Relaxed surfaces of La5Ti3Al3O18 (C2/m)

Miller indices refer to the conventional cell with roughly a = 9.4 Å, b = 16.2 Å, c = 9.4 Å, beta = 109.4°. A slab's termination, or an adsorbate's site, needn't be the most stable one. Unless it was free, the lattice is the bulk crystal's, which may come from another functional.

A (11-1) slab (12 Al, 20 La, 72 O and 12 Ti atoms), relaxed in r2SCAN with the first 47 atoms held:
116
Lattice="9.3957 0 0 3.1472 10.4178 0 0 0 29.3409" pbc="T T F"
O 7.888 4.664 12.256
La 2.358 2.123 12.415
O 3.241 4.958 12.437
La 3.904 7.358 12.436
O 9.412 9.884 12.37
O 8.595 7.414 12.512
O 4.9 10.125 12.481
O 6.968 2.216 12.624
Al 8.626 3.078 13.028
Al 10.2 8.287 13.028
O 10.285 3.94 13.432
O 11.805 9.161 13.544
O 4.616 1.199 13.62
La 5.499 4.034 13.641
O 6.104 6.449 13.576
La 7.101 9.216 13.62
O 10.988 6.691 13.687
O 9.365 1.492 13.801
Ti 3.885 10.185 14.085
Ti 2.266 5.017 14.201
O 3.24 3.275 14.596
O 4.779 8.482 14.597
O 7.885 3.413 14.744
La 7.049 0.744 14.805
O 9.499 8.773 14.756
O 2.307 0.742 14.938
O 3.864 5.967 14.913
Al 3.927 1.66 15.333
Al 5.531 6.859 15.348
O 7.016 7.913 15.747
O 5.54 2.556 15.758
La 10.176 2.621 15.937
La 11.739 7.815 15.897
O 3.1 10.187 15.943
O 1.62 4.965 15.987
O 6.091 5.187 15.954
O 4.642 0.06 16.052
Ti 7.145 3.756 16.463
Ti 8.569 8.557 16.517
O 7.925 1.835 16.929
O 3.219 2.126 17.038
O 9.623 7.126 17.027
O 4.698 7.348 16.993
La 5.539 9.692 17.044
La 3.975 4.498 17.084
O 8.698 4.4 17.233
O 10.174 9.757 17.223
O 5.798 0.749 7.671
O 7.308 6.027 7.654
O 3.429 7.252 7.919
O 1.957 2.609 7.988
La 2.491 4.893 8.109
Al 7.242 0.651 8.617
Al 8.726 5.91 8.587
La 3.969 1.423 8.726
O 8.515 1.843 8.746
O 10.212 6.826 8.757
La 5.655 7.015 8.817
O 4.531 3.981 8.974
O 10.874 9.435 9.01
O 9.392 4.351 9.081
O 6.583 9.2 9.148
Ti 0.804 2.356 9.44
Ti 2.521 7.903 9.362
O 1.728 0.89 10.053
O 6.309 1.197 10.125
La 7.205 3.493 10.141
O 3.062 6.018 10.131
O 7.977 6.423 10.162
O 4.055 8.574 10.245
La 8.802 8.77 10.158
O 2.282 3.565 10.435
Al 5.534 9.672 10.635
Al 3.978 4.454 10.693
O 5.57 5.451 11.077
O 3.984 0.266 11.203
O 9.323 2.759 11.291
La 10.257 5.412 11.279
O 10.909 7.8 11.326
O 4.675 2.927 11.553
O 6.242 8.123 11.566
Ti 5.548 1.16 11.831
Ti 7.106 6.402 11.934
Al 8.665 0.24 17.578
Al 10.202 5.452 17.566
La 5.459 1.153 18.046
O 0.855 1.155 18.088
O 2.456 6.316 18.118
O 6.198 3.505 18.227
O 7.807 8.909 18.21
O 1.538 3.851 18.449
O 3.096 9.101 18.41
Ti 4.125 7.286 18.936
Ti 2.418 2.14 19.034
La 10.252 8.271 19.231
La 8.644 3.123 19.284
O 3.193 0.403 19.371
O 7.931 0.723 19.391
O 9.556 5.878 19.356
O 4.696 5.583 19.479
O 3.897 3.181 19.652
O 5.437 8.456 19.689
Al 7.161 9.13 19.839
Al 5.618 4.001 19.855
O 8.725 10.128 20.321
O 2.86 7.462 20.412
O 1.241 2.17 20.471
O 7.158 4.811 20.451
La 2.26 5.15 20.49
La 3.812 10.215 20.479
O 6.323 2.491 20.733
Ti 8.427 6.035 20.842
O 7.977 7.787 20.764
Ti 6.887 0.788 20.959
O 8.228 0.118 21.914
O 9.767 5.452 21.865

A (010) slab (12 Al, 20 La, 72 O and 12 Ti atoms), relaxed in r2SCAN:
116
Lattice="9.3837 0 0 -3.0812 8.8721 0 0 0 31.958" pbc="T T F"
O 3.975 5.425 7.9
O 5.638 7.777 7.875
O 0.854 1.022 8.053
O 6.952 3.035 8.135
O 2.357 3.344 8.063
O -0.471 5.466 8.742
La 8.014 0.995 8.904
La 4.711 3.432 8.936
Ti 4.641 6.735 8.929
O 3.026 7.883 8.886
O 3.558 1 8.998
Al 7.6 4.378 9.045
Ti 1.957 1.958 9.113
La 1.834 5.446 9.071
La -1.679 7.67 9.069
O 6.302 5.554 9.325
Al 1.771 8.848 9.677
O 5.85 1.284 10.305
O 0.752 7.569 10.324
O 0.662 1.215 10.539
O 3.918 5.454 10.512
O 5.544 7.851 10.473
O 2.175 3.399 10.562
O 7.602 3.654 10.68
O 4.787 3.365 11.74
O -1.589 7.501 11.652
Al 3.157 4.391 11.812
La 6.104 5.593 11.785
Al 6.301 8.87 11.805
Ti 6.266 2.138 11.929
La 0.168 3.205 11.93
O 1.505 5.48 11.895
Ti 0.205 6.851 11.976
O 7.982 1.257 12.108
O -0.722 5.535 13.217
O 0.91 0.947 13.285
O 5.589 1.151 13.334
O 2.401 3.43 13.3
O 6.919 3.446 13.314
O 4.03 5.404 13.292
O 5.61 7.767 13.254
O 0.742 7.817 13.37
Ti 1.706 2.138 14.523
Ti 4.716 6.686 14.524
Al 4.743 0.025 14.577
La 7.861 1.097 14.554
O -0.057 3.2 14.55
La 4.765 3.316 14.587
Al -1.526 4.448 14.562
La 1.618 5.513 14.585
La -1.529 7.729 14.6
O 3.334 1.254 14.745
O 6.412 5.676 14.704
O 3.069 7.633 14.713
O 5.649 1.024 15.939
O 6.997 3.428 15.947
O -0.602 5.465 15.889
O 5.45 7.888 15.946
O 0.957 1.024 15.977
O 2.305 3.428 15.969
O 4.089 5.465 16.027
O 0.758 7.888 15.97
O 8.026 1.254 17.171
O 1.72 5.676 17.211
O -1.623 7.633 17.203
Al 0.051 0.025 17.338
La 0.073 3.316 17.329
La 6.31 5.513 17.331
La 3.163 7.729 17.315
La 3.169 1.097 17.362
Ti 6.398 2.138 17.393
O 4.635 3.2 17.366
Al 3.166 4.448 17.354
Ti 0.025 6.686 17.391
O 5.433 7.817 18.546
O 5.602 0.947 18.631
O 0.897 1.151 18.582
O 2.227 3.446 18.602
O 7.092 3.43 18.616
O -0.662 5.404 18.623
O 3.97 5.535 18.699
O 0.918 7.767 18.661
O 3.29 1.257 19.808
Ti 4.897 6.851 19.94
Ti 1.574 2.138 19.987
La 4.86 3.205 19.986
O 6.197 5.48 20.02
Al 7.848 4.391 20.104
La 1.413 5.593 20.13
Al 1.609 8.87 20.111
O 0.095 3.365 20.176
O 3.103 7.501 20.264
O 2.91 3.654 21.236
O 5.354 1.215 21.376
O 6.867 3.399 21.353
O -0.774 5.454 21.404
O 0.852 7.851 21.443
O 1.158 1.284 21.611
O 5.444 7.569 21.592
Al -2.921 8.848 22.238
O 1.61 5.554 22.591
Ti 6.648 1.958 22.803
La 6.526 5.446 22.844
La 3.013 7.67 22.847
O 8.25 1 22.918
Al 2.908 4.378 22.871
La 3.322 0.995 23.012
La 0.019 3.432 22.979
Ti -0.051 6.735 22.986
O -1.666 7.883 23.03
O 4.221 5.466 23.174
O 2.261 3.035 23.78
O 5.546 1.022 23.863
O 7.049 3.344 23.853
O -0.717 5.425 24.015
O 0.946 7.777 24.04

A (11-1) slab (12 Al, 20 La, 72 O and 12 Ti atoms), relaxed in r2SCAN with the first 46 atoms held:
116
Lattice="9.3957 0 0 3.1472 10.4178 0 0 0 29.3801" pbc="T T F"
La 2.358 2.123 12.246
O 9.412 9.884 12.201
O 3.241 4.958 12.268
La 3.904 7.358 12.268
O 8.595 7.414 12.343
O 4.9 10.125 12.312
O 6.968 2.216 12.455
Al 8.626 3.078 12.859
Al 10.2 8.287 12.859
O 10.285 3.94 13.264
O 6.104 6.449 13.407
O 11.805 9.161 13.375
O 4.616 1.199 13.451
La 5.499 4.034 13.472
O 10.988 6.691 13.518
La 7.101 9.216 13.451
O 9.365 1.492 13.632
Ti 3.885 10.185 13.916
Ti 2.266 5.017 14.032
O 3.24 3.275 14.427
O 4.779 8.482 14.428
La 7.049 0.744 14.636
O 7.885 3.413 14.575
O 9.499 8.773 14.587
O 3.864 5.967 14.744
O 2.307 0.742 14.769
Al 3.927 1.66 15.165
Al 5.531 6.859 15.179
O 5.54 2.556 15.589
O 7.016 7.913 15.578
La 11.739 7.815 15.728
La 10.176 2.621 15.768
O 1.62 4.965 15.818
O 6.091 5.187 15.785
O 3.1 10.187 15.774
O 4.642 0.06 15.883
Ti 7.145 3.756 16.294
Ti 8.569 8.557 16.348
O 7.925 1.835 16.76
O 4.698 7.348 16.824
O 3.219 2.126 16.869
La 3.975 4.498 16.915
O 9.623 7.126 16.858
La 5.539 9.692 16.875
O 8.698 4.4 17.065
O 10.174 9.757 17.054
O 5.761 0.695 7.596
O 7.288 5.888 7.569
Al 7.229 0.655 8.524
Al 8.755 5.864 8.455
O 8.534 1.824 8.571
La 4.109 1.627 8.718
O 10.133 6.92 8.742
La 5.66 6.844 8.802
O 4.855 3.855 8.942
O 6.497 9.06 8.938
O 10.841 9.437 8.917
O 9.282 4.292 9.079
Ti 10.011 2.423 9.532
Ti 11.691 7.888 9.514
O 1.744 0.949 9.674
O 3.201 6.136 9.804
La 6.993 3.603 9.921
La 8.594 8.801 9.942
O 6.306 1.261 9.979
O 7.897 6.436 9.987
O 3.978 8.628 9.955
O 2.28 3.516 10.133
Al 3.919 4.474 10.426
Al 5.483 9.691 10.392
O 3.974 0.253 10.929
O 5.552 5.441 10.942
La 10.283 5.369 11.075
O 9.366 2.589 11.185
O 10.95 7.809 11.182
O 6.199 8.092 11.343
O 4.607 2.89 11.372
Ti 5.563 1.17 11.731
Ti 7.117 6.401 11.824
O 7.922 4.643 12.036
Al 8.65 0.239 17.468
Al 10.22 5.444 17.452
O 0.836 1.176 17.852
O 2.429 6.387 17.907
La 5.415 1.187 17.986
O 6.271 3.51 18.099
O 7.919 8.922 18.104
O 1.57 3.856 18.207
O 3.049 9.072 18.266
Ti 4.061 7.287 18.611
Ti 2.378 2.15 18.802
O 4.773 5.603 19.024
O 3.168 0.397 19.057
La 8.577 3.101 19.123
La 10.191 8.317 19.06
O 7.868 0.718 19.196
O 9.613 5.867 19.191
O 5.546 8.277 19.176
O 3.941 3.083 19.325
Al 5.495 4.017 19.948
Al 7.055 9.238 19.91
O 1.261 2.227 20.273
O 8.707 10.12 20.254
O 7.128 4.958 20.425
La 2.464 4.969 20.525
O 3.265 7.371 20.455
La 4.016 10.189 20.504
O 6.431 2.504 20.582
Ti 8.605 5.977 20.703
O 7.939 7.672 20.666
Ti 6.918 0.774 20.828
La 5.527 6.89 21.287
O 4.572 4.769 21.401
O 5.884 9.298 21.393
O 8.256 0.1 21.758
O 9.893 5.406 21.776

A (111) slab (12 Al, 20 La, 72 O and 12 Ti atoms), relaxed in r2SCAN:
116
Lattice="9.3957 0 0 3.1712 13.9766 0 0 0 26.0136" pbc="T T F"
O 4.172 7.094 7.981
La 8.537 10.051 8.139
O 5.139 4.051 8.207
O 3.835 10.12 8.176
O 11.894 13.61 8.178
O 10.677 11.238 8.282
O 1.692 0.842 8.67
O 6.379 0.939 8.659
Ti 4.047 5.539 8.737
O 6.439 10.926 8.715
O 7.573 7.903 8.77
Al 2.262 9.86 8.845
Ti 10.288 13.08 8.803
Al 5.496 2.466 8.949
O 9.172 4.013 8.929
La 4.431 12.365 8.943
O 10.273 8.817 9.221
La 5.378 8.741 9.345
La 8.866 1.773 9.444
La 7.403 5.334 9.46
O 8.641 12.213 9.486
O 2.475 5.179 9.637
O 4.124 1.937 9.91
O 6.559 3.092 10.224
Ti 2.414 1.073 10.254
O 4.953 6.025 10.268
O 9.479 6.331 10.315
Al 10.23 4.554 10.384
Al 7.112 11.545 10.384
O 6.344 13.275 10.37
O 8.04 9.876 10.507
Ti 8.532 7.969 10.601
O 2.835 9.804 10.557
O 10.806 13.164 10.565
O 1.555 2.8 10.677
O 0.739 0.184 11.053
O 5.417 10.962 11.141
O 7.067 7.208 11.281
La 2.254 7.316 11.277
La 5.453 0.333 11.361
La 10.104 10.835 11.407
La 3.883 3.862 11.462
O 8.731 3.972 11.451
O 4.662 8.317 11.794
O 7.886 1.417 11.946
Ti 7.223 3.267 12.093
O 1.639 4.983 12.145
Al 5.544 6.658 12.139
O 9.707 8.416 12.065
Ti 4.058 10.099 12.108
O 7.901 12.089 12.06
Al 11.826 13.66 12.084
O 3.038 1.219 12.335
O 6.12 4.839 12.279
O 3.085 11.88 12.293
O 3.852 6.091 12.808
O 5.463 2.291 12.862
La 5.461 12.921 12.908
La 0.857 2.468 13.106
O 2.467 9.298 13.206
O 10.251 13.098 13.152
O 0.109 0.194 13.678
O 3.234 3.509 13.72
O 9.594 10.551 13.735
Al 3.888 1.729 13.929
Ti 2.26 5.29 13.905
O 6.007 6.973 13.948
Al 10.17 8.731 13.875
O 4.679 10.406 13.869
Ti 8.491 12.122 13.92
O 7.814 3.301 13.954
O 7.828 13.972 14.068
O 1.656 7.072 14.219
La 5.61 4.555 14.606
O 6.983 11.417 14.563
La 11.831 11.527 14.552
La 7.09 1.08 14.653
La 4.065 8.073 14.737
O 8.647 8.182 14.732
O 10.298 4.428 14.873
O 2.408 1.229 14.961
O 4.763 12.589 15.337
O 4.908 2.225 15.448
Ti 7.182 7.42 15.413
O 7.674 5.513 15.507
O 3.484 5.585 15.457
O 9.37 2.114 15.644
Al 8.602 3.845 15.63
Al 5.484 10.835 15.63
O 6.235 9.058 15.699
O 10.761 9.365 15.746
Ti 0.734 0.339 15.759
O 9.155 12.297 15.79
O 11.59 13.452 16.103
O 3.844 10.211 16.377
O 7.073 3.176 16.528
La 8.311 10.056 16.554
La 6.848 13.616 16.57
La 10.336 6.648 16.668
O 5.441 6.572 16.792
La 1.888 3.024 17.071
O 6.542 11.376 17.084
Al 10.219 12.923 17.064
Ti 5.426 2.309 17.211
Al 4.056 5.529 17.169
O 8.141 7.486 17.243
O 1.455 0.571 17.343
O 9.275 4.463 17.298
Ti 2.272 9.85 17.276
O 6.164 0.474 17.354
O 5.037 4.151 17.731
O 3.82 1.779 17.835
O 2.484 5.27 17.837
O 10.575 11.338 17.807
La 7.177 5.338 17.874
O 2.146 8.295 18.032

A (10-1) slab (18 Al, 30 La, 108 O and 18 Ti atoms), relaxed in r2SCAN with the first 58 atoms held:
174
Lattice="10.8828 0 0 0 16.2807 0 0 0 25.4568" pbc="T T F"
La 8.185 8.14 11.645
O 2.455 0 11.692
O 8.052 0 11.679
La 10.849 0 11.747
O 0.234 2.731 11.72
La 2.724 2.677 11.695
La 8.148 2.699 11.729
O 5.661 2.835 11.72
O 2.49 5.306 11.671
La 0.003 5.442 11.663
O 7.917 5.409 11.671
La 5.427 5.464 11.697
O 0.099 8.14 11.713
O 5.697 8.14 11.699
La 0.003 10.839 11.663
La 5.427 10.817 11.697
O 7.917 10.871 11.671
O 2.49 10.975 11.671
O 5.661 13.446 11.72
O 0.234 13.55 11.72
La 2.724 13.604 11.695
La 8.148 13.582 11.729
O 9.551 1.377 13.446
O 4.098 4.08 13.434
O 9.528 4.052 13.419
O 9.571 6.757 13.405
O 9.571 9.524 13.405
O 4.098 12.2 13.434
O 9.528 12.229 13.419
O 9.551 14.904 13.446
O 3.996 1.505 13.494
Ti 2.726 5.519 13.544
O 4.134 6.759 13.529
O 4.134 9.521 13.529
Ti 2.726 10.762 13.544
O 3.996 14.776 13.494
Ti 2.93 0 13.638
Ti 7.938 0 13.579
Al 5.434 2.685 13.608
Al 10.876 2.72 13.608
Al 5.434 8.14 13.608
Al 10.876 8.14 13.608
Al 5.434 13.596 13.608
Al 10.876 13.561 13.608
O 6.873 1.505 13.723
Ti 8.142 5.519 13.672
O 6.735 6.759 13.687
O 6.735 9.521 13.687
Ti 8.142 10.762 13.672
O 6.873 14.776 13.723
O 1.317 1.377 13.771
O 1.34 4.052 13.797
O 6.771 4.08 13.783
O 1.298 6.757 13.812
O 1.298 9.524 13.812
O 1.34 12.229 13.797
O 6.771 12.2 13.783
O 1.317 14.904 13.771
O 5.214 2.626 7.725
O 5.214 13.654 7.725
O 3.108 0 7.837
O 7.957 0 7.814
O 10.595 2.994 7.792
O 3.01 5.052 7.77
O 8.402 5.491 7.78
O 5.589 8.14 7.821
O 10.503 8.14 7.829
O 8.402 10.79 7.78
O 3.01 11.229 7.77
O 10.595 13.287 7.792
La 8.285 2.546 8.016
La 2.839 2.652 7.982
La 5.262 5.464 8
La 10.743 5.479 8.001
La 5.262 10.816 8
La 10.743 10.801 8.001
La 2.839 13.628 7.982
La 8.285 13.734 8.016
La 5.42 0 8.121
La 8.146 8.14 8.096
O 6.807 4.071 9.483
O 6.807 12.21 9.483
O 1.436 1.393 9.616
O 1.373 4.06 9.594
O 1.273 6.629 9.577
O 1.273 9.652 9.577
O 1.373 12.221 9.594
O 1.436 14.888 9.616
O 6.856 1.4 9.669
Ti 0.055 2.649 9.723
O 6.807 6.736 9.654
O 6.807 9.545 9.654
Ti 0.055 13.632 9.723
O 6.856 14.881 9.669
Al 2.717 0 9.797
Al 8.131 0 9.83
O 4.045 1.384 9.841
O 9.448 1.396 9.825
Al 2.687 5.436 9.774
Al 8.125 5.41 9.777
O 4.132 6.638 9.758
Ti 0.21 8.14 9.825
Ti 5.264 8.14 9.771
O 4.132 9.643 9.758
Al 2.687 10.845 9.774
Al 8.125 10.87 9.777
O 4.045 14.897 9.841
O 9.448 14.885 9.825
Ti 5.458 2.659 9.9
O 4.072 4.05 9.879
O 9.481 4.099 9.885
O 9.478 6.758 9.878
O 9.478 9.523 9.878
O 4.072 12.231 9.879
O 9.481 12.181 9.885
Ti 5.458 13.621 9.9
O 2.833 0 15.475
O 8.337 0 15.467
O 5.273 2.749 15.504
O 10.663 2.733 15.501
O 2.879 5.362 15.475
O 8.387 5.376 15.495
O 5.307 8.14 15.502
O 10.731 8.14 15.513
O 2.879 10.919 15.475
O 8.387 10.905 15.495
O 5.273 13.532 15.504
O 10.663 13.548 15.501
La 10.881 0 15.631
La 2.711 2.712 15.668
La 8.06 2.7 15.724
La 0.035 5.462 15.715
La 0.035 10.819 15.715
La 2.711 13.569 15.668
La 8.06 13.581 15.724
La 5.433 5.416 15.778
La 2.721 8.14 15.818
La 5.433 10.865 15.778
O 1.353 1.326 17.234
O 6.858 4.111 17.229
O 6.858 12.17 17.229
O 1.353 14.955 17.234
Al 2.762 0 17.29
Al 8.07 0 17.295
Ti 5.347 2.525 17.348
O 1.375 4.06 17.28
Al 2.756 5.41 17.332
Al 8.169 5.485 17.326
O 1.393 6.721 17.265
Ti 5.606 8.14 17.33
Ti 10.62 8.14 17.346
O 1.393 9.56 17.265
Al 8.169 10.796 17.326
Al 2.756 10.871 17.332
O 1.375 12.221 17.28
Ti 5.347 13.756 17.348
O 9.486 1.326 17.429
O 6.844 1.388 17.422
Ti 10.783 2.708 17.368
O 4.064 4.074 17.437
O 6.789 6.718 17.43
O 4.059 6.755 17.392
O 4.059 9.526 17.392
O 6.789 9.562 17.43
O 4.064 12.206 17.437
Ti 10.783 13.573 17.368
O 6.844 14.893 17.422
O 9.486 14.955 17.429
O 9.51 4.076 17.483
O 9.51 12.205 17.483
O 3.97 1.37 17.554
O 9.543 6.7 17.579
O 9.543 9.581 17.579
O 3.97 14.91 17.554
